Relaxed structures from a DFT study of C2H2 adsorbed on TiN(111), with a full layer of NH in the places of the next N

They can include metastable forms and reference structures, such as a clean host or a free molecule. Learned potentials proposed many of the starting structures, and made any amorphous part.

A slab (C2H14N48O12Ti48), relaxed in r2SCAN+rVV10 with the first 48 atoms held:
124
Lattice="10.3475 0 0 -5.1737 8.9612 0 0 0 31" pbc="T T F"
O 1.725 0 5
O 6.898 0 5
O -0.862 1.494 5
O 4.311 1.494 5
O 1.725 2.987 5
O 6.898 2.987 5
O -0.862 4.481 5
O 4.311 4.481 5
O -3.449 5.974 5
O 1.725 5.974 5
O -0.862 7.468 5
O 4.311 7.468 5
Ti 3.449 0 5.95
Ti 8.623 0 5.95
Ti 0.862 1.494 5.95
Ti 6.036 1.494 5.95
Ti -1.725 2.987 5.95
Ti 3.449 2.987 5.95
Ti 0.862 4.481 5.95
Ti 6.036 4.481 5.95
Ti -1.725 5.974 5.95
Ti 3.449 5.974 5.95
Ti -4.311 7.468 5.95
Ti 0.862 7.468 5.95
N 0 0 7.17
N 5.174 0 7.17
N 2.587 1.494 7.17
N 7.761 1.494 7.17
N 0 2.987 7.17
N 5.174 2.987 7.17
N -2.587 4.481 7.17
N 2.587 4.481 7.17
N 0 5.974 7.17
N 5.174 5.974 7.17
N -2.587 7.468 7.17
N 2.587 7.468 7.17
Ti 1.725 0 8.389
Ti 6.898 0 8.389
Ti -0.862 1.494 8.389
Ti 4.311 1.494 8.389
Ti 1.725 2.987 8.389
Ti 6.898 2.987 8.389
Ti -0.862 4.481 8.389
Ti 4.311 4.481 8.389
Ti -3.449 5.974 8.389
Ti 1.725 5.974 8.389
Ti -0.862 7.468 8.389
Ti 4.311 7.468 8.389
N 3.449 -0.001 9.611
N 8.624 0 9.61
N 0.862 1.493 9.61
N 6.036 1.494 9.61
N -1.725 2.988 9.611
N 3.45 2.988 9.61
N 0.862 4.481 9.61
N 6.036 4.481 9.612
N -1.725 5.974 9.612
N 3.45 5.974 9.611
N -4.311 7.467 9.612
N 0.862 7.468 9.61
Ti -0.001 0.004 10.835
Ti 5.175 0.002 10.832
Ti 2.587 1.496 10.832
Ti 7.762 1.492 10.831
Ti 0.001 2.988 10.832
Ti 5.173 2.985 10.835
Ti -2.588 4.484 10.841
Ti 2.586 4.481 10.831
Ti 0.004 5.975 10.835
Ti 5.178 5.975 10.841
Ti -2.588 7.466 10.842
Ti 2.587 7.469 10.832
N -0.861 1.492 12.049
N 4.313 1.496 12.05
N 1.723 5.974 12.049
N 1.722 0 12.051
N 6.899 0 12.051
N 1.725 2.988 12.051
N 6.896 2.987 12.05
N -0.861 4.483 12.05
N 4.312 4.479 12.05
N -3.449 5.975 12.066
N -0.861 7.466 12.051
N 4.313 7.47 12.05
Ti 3.457 0.014 13.268
Ti 0.868 1.493 13.285
Ti 6.042 1.501 13.286
Ti -1.717 2.981 13.268
Ti 3.453 2.996 13.286
Ti 0.859 4.483 13.286
Ti 6.04 4.487 13.3
Ti -1.725 5.978 13.299
Ti 3.44 5.978 13.268
Ti -4.308 7.469 13.299
Ti 0.859 7.473 13.285
Ti 3.452 8.96 13.286
N 0.001 0 14.362
N 5.173 0.002 14.354
N 2.589 1.494 14.354
N 7.763 1.495 14.354
N -0.001 2.987 14.354
N 5.175 2.989 14.361
N -2.582 4.474 14.357
N 2.587 4.484 14.354
N -0.001 5.975 14.361
N 5.166 5.974 14.357
N -2.582 7.476 14.358
N 2.587 7.466 14.354
H 5.17 -0.001 15.368
H 2.588 1.489 15.368
H 7.763 1.481 15.368
H -0.006 2.97 15.368
H 5.17 2.98 15.376
H 7.842 4.325 15.357
H 2.575 4.476 15.368
H -0.004 5.965 15.376
H 4.996 5.966 15.357
H 2.575 7.454 15.368
H -2.504 7.61 15.36
H 5.168 8.953 15.376
H 6.892 5.97 16.164
C 6.892 5.945 17.235
C 6.891 5.911 18.434
H 6.891 5.881 19.497

A slab (C2H14N48O12Ti48), relaxed in rev-vdW-DF2 with the first 48 atoms held:
124
Lattice="10.362 0 0 -5.181 8.9737 0 0 0 31.0434" pbc="T T F"
O 1.727 0 5.007
O 6.908 0 5.007
O -0.863 1.496 5.007
O 4.317 1.496 5.007
O 1.727 2.991 5.007
O 6.908 2.991 5.007
O -0.863 4.487 5.007
O 4.317 4.487 5.007
O -3.454 5.982 5.007
O 1.727 5.982 5.007
O -0.863 7.479 5.007
O 4.317 7.479 5.007
Ti 3.454 0 5.958
Ti 8.635 0 5.958
Ti 0.863 1.496 5.958
Ti 6.045 1.496 5.958
Ti -1.727 2.991 5.958
Ti 3.454 2.991 5.958
Ti 0.863 4.487 5.958
Ti 6.045 4.487 5.958
Ti -1.727 5.982 5.958
Ti 3.454 5.982 5.958
Ti -4.317 7.479 5.958
Ti 0.863 7.479 5.958
N 0 0 7.18
N 5.181 0 7.18
N 2.591 1.496 7.18
N 7.772 1.496 7.18
N 0 2.991 7.18
N 5.181 2.991 7.18
N -2.591 4.487 7.18
N 2.591 4.487 7.18
N 0 5.982 7.18
N 5.181 5.982 7.18
N -2.591 7.479 7.18
N 2.591 7.479 7.18
Ti 1.727 0 8.401
Ti 6.908 0 8.401
Ti -0.863 1.496 8.401
Ti 4.317 1.496 8.401
Ti 1.727 2.991 8.401
Ti 6.908 2.991 8.401
Ti -0.863 4.487 8.401
Ti 4.317 4.487 8.401
Ti -3.454 5.982 8.401
Ti 1.727 5.982 8.401
Ti -0.863 7.479 8.401
Ti 4.317 7.479 8.401
N 3.449 0.006 9.629
N 0.865 1.499 9.628
N 6.044 1.494 9.628
N 3.453 2.997 9.626
N 8.634 2.986 9.625
N 0.863 4.489 9.629
N 6.046 4.485 9.629
N -1.731 5.977 9.628
N 3.46 5.986 9.627
N -4.317 7.478 9.624
N 0.861 7.479 9.627
N 3.46 8.971 9.627
Ti 0.013 0 10.859
Ti 5.175 0.001 10.856
Ti 2.595 1.517 10.874
Ti 7.779 1.477 10.856
Ti -0.013 3 10.857
Ti 5.168 2.985 10.855
Ti 2.596 4.507 10.856
Ti 7.779 4.467 10.873
Ti -0.007 5.987 10.857
Ti 5.195 5.982 10.858
Ti -2.585 7.479 10.857
Ti 2.582 7.478 10.863
N 1.722 0.001 12.07
N -0.862 1.5 12.076
N 4.328 1.486 12.089
N 1.734 3 12.07
N 6.915 2.983 12.069
N -0.853 4.497 12.089
N 4.319 4.482 12.076
N 1.726 5.989 12.073
N 6.902 5.982 12.069
N -0.864 7.478 12.076
N 4.313 7.478 12.072
N 1.725 8.967 12.073
Ti 6.114 1.554 13.233
Ti 0.93 4.432 13.233
Ti 0.9 7.48 13.226
Ti 8.641 0.005 13.309
Ti 0.863 1.492 13.291
Ti -1.702 3.007 13.324
Ti 3.478 2.979 13.324
Ti 6.044 4.493 13.292
Ti -1.791 5.999 13.258
Ti 3.459 5.981 13.309
Ti 6.033 7.479 13.313
Ti -1.792 8.956 13.258
N -0.004 0.009 14.394
N 2.59 1.485 14.388
N 7.778 1.499 14.393
N 5.193 2.949 14.413
N 0.012 3.032 14.413
N -2.592 4.494 14.388
N 2.597 4.481 14.391
N 5.177 5.972 14.394
N -2.625 7.476 14.374
N 2.575 7.477 14.366
N -0.089 6.064 14.681
N -0.088 8.887 14.681
H 5.024 0.91 14.964
H -0.159 5.066 14.964
H 2.555 1.448 15.411
H 7.755 1.497 15.416
H 0.087 2.864 15.421
H 5.265 3.106 15.423
H 2.572 4.475 15.415
H 7.734 4.521 15.412
H 5.18 5.98 15.418
H -2.489 7.471 15.392
H 2.479 7.474 15.387
H 5.182 8.96 15.418
C -0.091 6.797 15.878
C -0.092 8.153 15.879
H -0.131 6.251 16.825
H -0.136 8.698 16.826

A slab (C2H14N48O12Ti48), relaxed in vdW-DF2 with the first 48 atoms held:
124
Lattice="10.6041 0 0 -5.3021 9.1834 0 0 0 31.7688" pbc="T T F"
O 1.768 0 5.124
O 7.069 0 5.124
O -0.883 1.531 5.124
O 4.418 1.531 5.124
O 1.768 3.061 5.124
O 7.069 3.061 5.124
O -0.883 4.592 5.124
O 4.418 4.592 5.124
O -3.535 6.122 5.124
O 1.768 6.122 5.124
O -0.883 7.653 5.124
O 4.418 7.653 5.124
Ti 3.534 0 6.098
Ti 8.837 0 6.098
Ti 0.883 1.531 6.098
Ti 6.186 1.531 6.098
Ti -1.768 3.061 6.098
Ti 3.534 3.061 6.098
Ti 0.883 4.592 6.098
Ti 6.186 4.592 6.098
Ti -1.768 6.122 6.098
Ti 3.534 6.122 6.098
Ti -4.418 7.653 6.098
Ti 0.883 7.653 6.098
N 0 0 7.348
N 5.302 0 7.348
N 2.651 1.531 7.348
N 7.953 1.531 7.348
N 0 3.061 7.348
N 5.302 3.061 7.348
N -2.651 4.592 7.348
N 2.651 4.592 7.348
N 0 6.122 7.348
N 5.302 6.122 7.348
N -2.651 7.653 7.348
N 2.651 7.653 7.348
Ti 1.768 0 8.597
Ti 7.069 0 8.597
Ti -0.883 1.531 8.597
Ti 4.418 1.531 8.597
Ti 1.768 3.061 8.597
Ti 7.069 3.061 8.597
Ti -0.883 4.592 8.597
Ti 4.418 4.592 8.597
Ti -3.535 6.122 8.597
Ti 1.768 6.122 8.597
Ti -0.883 7.653 8.597
Ti 4.418 7.653 8.597
N 0.884 1.533 9.85
N 3.533 3.068 9.847
N 8.835 3.054 9.847
N 3.542 6.127 9.85
N -4.417 7.653 9.848
N 3.542 9.18 9.85
N 3.529 0.007 9.854
N 6.184 1.529 9.851
N 0.882 4.595 9.852
N 6.187 4.591 9.851
N -1.772 6.116 9.853
N 0.881 7.653 9.852
Ti 0.017 0 11.111
Ti 5.293 0.001 11.108
Ti 7.964 1.504 11.104
Ti 2.655 1.559 11.13
Ti -0.022 3.068 11.099
Ti 5.28 3.057 11.098
Ti 2.66 4.62 11.104
Ti 7.96 4.564 11.129
Ti -0.01 6.127 11.11
Ti 5.32 6.122 11.11
Ti -2.643 7.654 11.113
Ti 2.641 7.653 11.121
N 1.775 3.069 12.343
N 7.077 3.054 12.342
N 1.764 0 12.351
N -0.882 1.535 12.354
N 4.431 1.52 12.372
N -0.871 4.602 12.371
N 4.42 4.586 12.354
N 1.762 6.129 12.357
N 7.066 6.122 12.35
N -0.883 7.653 12.365
N 4.411 7.652 12.351
N 1.761 9.177 12.357
Ti 6.27 1.616 13.517
Ti 0.965 4.51 13.517
Ti 0.922 7.655 13.536
Ti 8.837 0.006 13.629
Ti 0.882 1.517 13.607
Ti 3.574 3.045 13.649
Ti -1.728 3.081 13.647
Ti 6.184 4.609 13.607
Ti -1.838 6.139 13.579
Ti 3.534 6.121 13.629
Ti 6.166 7.654 13.629
Ti -1.839 9.165 13.578
N 10.596 0.007 14.709
N 2.649 1.526 14.701
N 7.959 1.536 14.702
N 5.319 3.025 14.721
N 0.016 3.096 14.721
N 2.657 4.585 14.701
N 7.95 4.594 14.701
N 5.294 6.114 14.709
N -2.701 7.651 14.685
N 2.638 7.652 14.684
N -0.112 6.233 15.04
N -0.111 9.069 15.04
H 5.203 0.867 15.332
H -0.1 5.252 15.333
H 2.624 1.498 15.72
H 7.926 1.542 15.722
H 0.093 2.971 15.731
H 5.395 3.141 15.732
H 2.624 4.574 15.721
H 7.925 4.614 15.721
H 5.296 6.114 15.728
H -2.598 7.647 15.701
H 2.559 7.651 15.701
H 5.296 9.18 15.729
C -0.135 6.974 16.249
C -0.135 8.328 16.249
H -0.189 6.427 17.184
H -0.19 8.875 17.184

A slab (C2H14N48O12Ti48), relaxed in RPBE with the first 48 atoms held:
124
Lattice="10.4686 0 0 -5.2343 9.066 0 0 0 31.3627" pbc="T T F"
O 1.745 0 5.058
O 6.979 0 5.058
O -0.872 1.512 5.058
O 4.361 1.512 5.058
O 1.745 3.022 5.058
O 6.979 3.022 5.058
O -0.872 4.533 5.058
O 4.361 4.533 5.058
O -3.489 6.044 5.058
O 1.745 6.044 5.058
O -0.872 7.555 5.058
O 4.361 7.555 5.058
Ti 3.489 0 6.02
Ti 8.724 0 6.02
Ti 0.872 1.512 6.02
Ti 6.107 1.512 6.02
Ti -1.745 3.022 6.02
Ti 3.489 3.022 6.02
Ti 0.872 4.533 6.02
Ti 6.107 4.533 6.02
Ti -1.745 6.044 6.02
Ti 3.489 6.044 6.02
Ti -4.361 7.555 6.02
Ti 0.872 7.555 6.02
N 0 0 7.254
N 5.234 0 7.254
N 2.617 1.512 7.254
N 7.852 1.512 7.254
N 0 3.022 7.254
N 5.234 3.022 7.254
N -2.617 4.533 7.254
N 2.617 4.533 7.254
N 0 6.044 7.254
N 5.234 6.044 7.254
N -2.617 7.555 7.254
N 2.617 7.555 7.254
Ti 1.745 0 8.487
Ti 6.979 0 8.487
Ti -0.872 1.512 8.487
Ti 4.361 1.512 8.487
Ti 1.745 3.022 8.487
Ti 6.979 3.022 8.487
Ti -0.872 4.533 8.487
Ti 4.361 4.533 8.487
Ti -3.489 6.044 8.487
Ti 1.745 6.044 8.487
Ti -0.872 7.555 8.487
Ti 4.361 7.555 8.487
N 3.485 0.006 9.729
N 0.874 1.514 9.726
N 6.105 1.509 9.727
N 3.488 3.029 9.723
N 8.723 3.016 9.723
N 0.872 4.537 9.728
N 6.109 4.532 9.727
N -1.749 6.039 9.729
N 3.496 6.049 9.726
N -4.361 7.555 9.723
N 0.869 7.556 9.728
N 3.496 9.063 9.726
Ti 0.015 0 10.971
Ti 5.227 0.001 10.972
Ti 2.622 1.535 10.988
Ti 7.861 1.488 10.966
Ti -0.018 3.03 10.964
Ti 5.217 3.018 10.963
Ti 7.86 4.51 10.987
Ti 2.624 4.559 10.966
Ti -0.008 6.049 10.974
Ti 5.25 6.044 10.97
Ti -2.61 7.557 10.972
Ti 2.607 7.556 10.98
N 1.741 0.001 12.194
N -0.871 1.516 12.198
N 4.374 1.502 12.215
N 1.753 3.031 12.19
N 6.987 3.015 12.188
N -0.86 4.544 12.214
N 4.364 4.529 12.197
N 6.975 6.044 12.194
N 1.74 6.053 12.203
N -0.872 7.556 12.208
N 4.356 7.555 12.194
N 1.74 9.059 12.202
Ti 8.726 0.008 13.447
Ti 0.871 1.502 13.426
Ti 6.186 1.589 13.357
Ti 0.949 4.461 13.356
Ti 6.105 4.547 13.427
Ti 3.491 6.042 13.447
Ti -1.815 6.063 13.402
Ti 0.911 7.558 13.372
Ti -1.816 9.048 13.402
Ti -1.711 3.043 13.462
Ti 3.523 3.007 13.463
Ti 6.09 7.557 13.451
N 10.461 0.01 14.534
N 2.613 1.505 14.526
N 7.859 1.519 14.529
N 2.624 4.525 14.528
N 7.846 4.538 14.527
N 5.226 6.035 14.534
N -2.667 7.554 14.513
N 2.605 7.555 14.508
N 5.249 2.981 14.551
N 0.014 3.063 14.551
N -0.109 6.144 14.869
N -0.106 8.963 14.868
H 5.101 0.891 15.143
H -0.136 5.149 15.144
H 2.583 1.477 15.546
H 7.831 1.523 15.55
H 2.596 4.513 15.549
H 7.816 4.556 15.547
H -2.533 7.551 15.527
H 2.521 7.553 15.527
H 0.091 2.909 15.558
H 5.325 3.125 15.56
H 5.231 6.039 15.554
H 5.232 9.058 15.554
C -0.129 6.874 16.076
C -0.128 8.234 16.075
H -0.184 6.326 17.02
H -0.183 8.782 17.019

A slab (H12N48O12Ti48), relaxed in RPBE with the first 48 atoms held:
120
Lattice="10.4686 0 0 -5.2343 9.066 0 0 0 31.3627" pbc="T T F"
O 1.745 0 5.058
O 6.979 0 5.058
O -0.872 1.512 5.058
O 4.361 1.512 5.058
O 1.745 3.022 5.058
O 6.979 3.022 5.058
O -0.872 4.533 5.058
O 4.361 4.533 5.058
O -3.489 6.044 5.058
O 1.745 6.044 5.058
O -0.872 7.555 5.058
O 4.361 7.555 5.058
Ti 3.489 0 6.02
Ti 8.724 0 6.02
Ti 0.872 1.512 6.02
Ti 6.107 1.512 6.02
Ti -1.745 3.022 6.02
Ti 3.489 3.022 6.02
Ti 0.872 4.533 6.02
Ti 6.107 4.533 6.02
Ti -1.745 6.044 6.02
Ti 3.489 6.044 6.02
Ti -4.361 7.555 6.02
Ti 0.872 7.555 6.02
N 0 0 7.254
N 5.234 0 7.254
N 2.617 1.512 7.254
N 7.852 1.512 7.254
N 0 3.022 7.254
N 5.234 3.022 7.254
N -2.617 4.533 7.254
N 2.617 4.533 7.254
N 0 6.044 7.254
N 5.234 6.044 7.254
N -2.617 7.555 7.254
N 2.617 7.555 7.254
Ti 1.745 0 8.487
Ti 6.979 0 8.487
Ti -0.872 1.512 8.487
Ti 4.361 1.512 8.487
Ti 1.745 3.022 8.487
Ti 6.979 3.022 8.487
Ti -0.872 4.533 8.487
Ti 4.361 4.533 8.487
Ti -3.489 6.044 8.487
Ti 1.745 6.044 8.487
Ti -0.872 7.555 8.487
Ti 4.361 7.555 8.487
N 3.49 0.001 9.724
N 8.724 0.001 9.724
N 0.873 1.512 9.724
N 6.107 1.512 9.724
N -1.744 3.023 9.724
N 3.49 3.023 9.724
N 0.873 4.534 9.724
N 6.107 4.534 9.724
N -1.744 6.045 9.724
N 3.49 6.045 9.724
N -4.361 7.556 9.724
N 0.873 7.556 9.724
Ti 0.002 0.003 10.966
Ti 5.236 0.003 10.966
Ti 2.619 1.514 10.966
Ti 7.853 1.514 10.966
Ti 0.002 3.025 10.966
Ti 5.236 3.025 10.966
Ti -2.615 4.536 10.966
Ti 2.619 4.536 10.966
Ti 0.002 6.047 10.966
Ti 5.236 6.047 10.966
Ti -2.615 7.558 10.967
Ti 2.619 7.558 10.966
N 1.746 0.003 12.195
N 6.981 0.003 12.195
N -0.871 1.514 12.195
N 4.364 1.514 12.195
N 1.746 3.025 12.195
N 6.981 3.025 12.195
N -0.871 4.536 12.195
N 4.363 4.536 12.195
N -3.488 6.047 12.195
N 1.746 6.047 12.195
N -0.871 7.558 12.195
N 4.363 7.558 12.195
Ti 3.493 0.006 13.442
Ti 8.727 0.006 13.442
Ti 0.876 1.517 13.442
Ti 6.11 1.517 13.442
Ti -1.742 3.028 13.442
Ti 3.493 3.028 13.442
Ti 0.876 4.539 13.442
Ti 6.11 4.539 13.442
Ti -1.741 6.05 13.442
Ti 3.493 6.05 13.442
Ti -4.359 7.561 13.442
Ti 0.876 7.561 13.442
N 0.002 0.004 14.527
N 5.236 0.004 14.527
N 2.619 1.515 14.527
N 7.853 1.515 14.527
N 0.002 3.026 14.527
N 5.236 3.026 14.527
N -2.615 4.537 14.527
N 2.619 4.537 14.527
N 0.002 6.048 14.527
N 5.236 6.048 14.527
N -2.615 7.559 14.527
N 2.619 7.559 14.527
H 2.616 1.51 15.548
H 7.851 1.51 15.548
H -0.001 3.021 15.548
H 5.233 3.021 15.548
H 2.616 4.532 15.548
H 7.85 4.531 15.548
H -0.001 6.042 15.548
H 5.233 6.042 15.548
H -2.619 7.553 15.548
H 2.616 7.554 15.548
H -0.001 9.065 15.548
H 5.233 9.064 15.548
